Relaxed structures: P63/mmc WSe2(0001) on I41/amd ZrSiO4(100)

4 cells of WSe2(0001) on 1 of ZrSiO4(100), with [1-100] along [001]; the film is strained by +4.8% and +0.1% in the plane and −0.8% along its normal. The learned potential PET-MAD placed the film on the substrate, for up to three pairs of terminations. DFT then relaxed up to 6 Å on each side of the interface, with the rest of the substrate held and the rest of the film rigid, and the same atoms of each slab alone.

The interface (48 O, 32 Se, 12 Si, 16 W and 12 Zr atoms), relaxed in r2SCAN+rVV10:
120
Lattice="5.9897 0 0 0 6.6055 0 0 0 57.6" pbc="T T F"
O 4.749 3.301 6.7
O 5.731 6.604 6.699
O 3.387 1.187 7.744
O 1.107 2.111 7.743
O 1.106 4.492 7.742
O 3.385 5.413 7.742
Si 5.958 3.301 7.758
Si 4.524 6.603 7.758
Zr 3.065 3.301 7.92
Zr 1.425 6.603 7.919
O 4.981 3.302 9.106
O 5.503 6.604 9.106
O 2.592 3.302 9.956
O 1.899 6.604 9.956
Zr 5.971 0 11.17
O 4.055 1.22 11.177
O 0.436 2.082 11.177
Si 1.505 3.302 11.173
Zr 4.512 3.303 11.169
O 0.436 4.522 11.178
O 4.056 5.385 11.178
Si 2.987 6.604 11.173
O 1.922 0 12.391
O 2.571 3.303 12.391
O 5.565 0 13.258
O 4.917 3.303 13.258
Zr 1.497 0 14.476
Si 4.492 0 14.476
O 3.419 1.218 14.476
O 1.073 2.085 14.476
Si 0 3.303 14.476
Zr 2.995 3.303 14.476
O 1.073 4.521 14.476
O 3.419 5.387 14.476
O 5.565 0 15.694
O 4.917 3.303 15.694
O 1.922 0 16.561
O 2.571 3.303 16.561
Zr 0 0 17.779
Si 2.995 0 17.779
O 4.068 1.218 17.779
O 0.424 2.085 17.779
Si 1.497 3.303 17.779
Zr 4.492 3.303 17.779
O 0.424 4.521 17.779
O 4.068 5.387 17.779
O 1.922 0 18.997
O 2.571 3.303 18.997
O 5.565 0 19.863
O 4.917 3.303 19.863
O 3.437 1.221 21.083
O 1.066 2.08 21.076
Si -0.001 3.302 21.077
Zr 2.983 3.302 21.079
O 1.066 4.524 21.076
O 3.437 5.383 21.082
Zr 1.52 6.605 21.084
Si 4.505 6.604 21.087
O 4.906 3.302 22.298
O 5.594 6.603 22.304
O 2.521 3.301 23.136
O 1.998 6.602 23.144
Zr 4.455 3.299 24.339
Zr 0.073 6.602 24.356
O 4.12 1.188 24.501
O 0.406 2.108 24.489
Si 1.539 3.3 24.466
O 0.405 4.49 24.491
O 4.12 5.411 24.501
Si 2.986 6.602 24.473
O 2.746 3.297 25.529
O 1.783 6.603 25.541
Se 2.612 1.634 28.018
Se 5.606 3.297 27.994
Se 2.612 4.96 28.018
Se 5.612 6.6 28
W 4.592 1.645 29.639
W 1.612 3.297 29.641
W 4.592 4.949 29.639
W 1.607 6.6 29.654
Se 2.621 1.649 31.29
Se 5.614 3.297 31.268
Se 2.621 4.945 31.29
Se 5.606 6.6 31.274
Se 0.821 1.627 34.581
Se 3.816 3.278 34.581
Se 0.821 4.929 34.581
Se 3.816 6.581 34.581
W 4.828 1.628 36.221
W 1.833 3.279 36.221
W 4.828 4.93 36.221
W 1.833 6.582 36.221
Se 0.821 1.628 37.86
Se 3.816 3.279 37.86
Se 0.821 4.931 37.86
Se 3.816 6.582 37.86
Se 4.836 1.628 41.069
Se 1.841 3.28 41.069
Se 4.836 4.931 41.069
Se 1.841 6.582 41.069
W 0.828 1.627 42.708
W 3.823 3.279 42.708
W 0.828 4.93 42.708
W 3.823 6.581 42.708
Se 4.835 1.627 44.348
Se 1.84 3.279 44.348
Se 4.835 4.93 44.348
Se 1.84 6.581 44.348
Se 0.772 1.624 47.683
Se 3.767 3.275 47.683
Se 0.772 4.927 47.683
Se 3.767 6.578 47.683
W 4.779 1.624 49.318
W 1.784 3.275 49.318
W 4.779 4.926 49.318
W 1.784 6.578 49.318
Se 0.773 1.624 50.954
Se 3.768 3.275 50.954
Se 0.773 4.927 50.954
Se 3.768 6.578 50.954

The strained slab of P63/mmc WSe2(0001) alone (32 Se and 16 W atoms), relaxed in r2SCAN+rVV10:
48
Lattice="5.9897 0 0 0 6.6055 0 0 0 36" pbc="T T F"
Se 5.823 3.268 6.55
Se 5.822 6.571 6.55
Se 2.827 1.617 6.55
Se 2.827 4.92 6.55
W 4.81 1.617 8.186
W 1.814 3.268 8.187
W 4.81 4.92 8.186
W 1.814 6.571 8.186
Se 2.828 1.617 9.821
Se 5.822 3.268 9.822
Se 2.828 4.92 9.821
Se 5.822 6.571 9.822
Se 0.871 1.62 13.049
Se 3.866 3.271 13.049
Se 0.871 4.922 13.049
Se 3.866 6.574 13.049
W 4.878 1.62 14.688
W 1.883 3.272 14.688
W 4.878 4.923 14.688
W 1.883 6.574 14.688
Se 0.871 1.621 16.328
Se 3.865 3.272 16.328
Se 0.871 4.923 16.328
Se 3.865 6.575 16.328
Se 4.886 1.621 19.537
Se 1.891 3.272 19.537
Se 4.886 4.924 19.537
Se 1.891 6.575 19.537
W 0.878 1.62 21.175
W 3.873 3.272 21.175
W 0.878 4.923 21.175
W 3.873 6.574 21.175
Se 4.885 1.62 22.815
Se 1.89 3.271 22.815
Se 4.885 4.923 22.815
Se 1.89 6.574 22.815
Se 0.822 1.617 26.15
Se 3.817 3.268 26.15
Se 0.822 4.919 26.15
Se 3.817 6.571 26.15
W 4.829 1.617 27.785
W 1.834 3.268 27.785
W 4.829 4.919 27.785
W 1.834 6.571 27.785
Se 0.823 1.617 29.422
Se 3.818 3.268 29.422
Se 0.823 4.919 29.422
Se 3.818 6.571 29.422
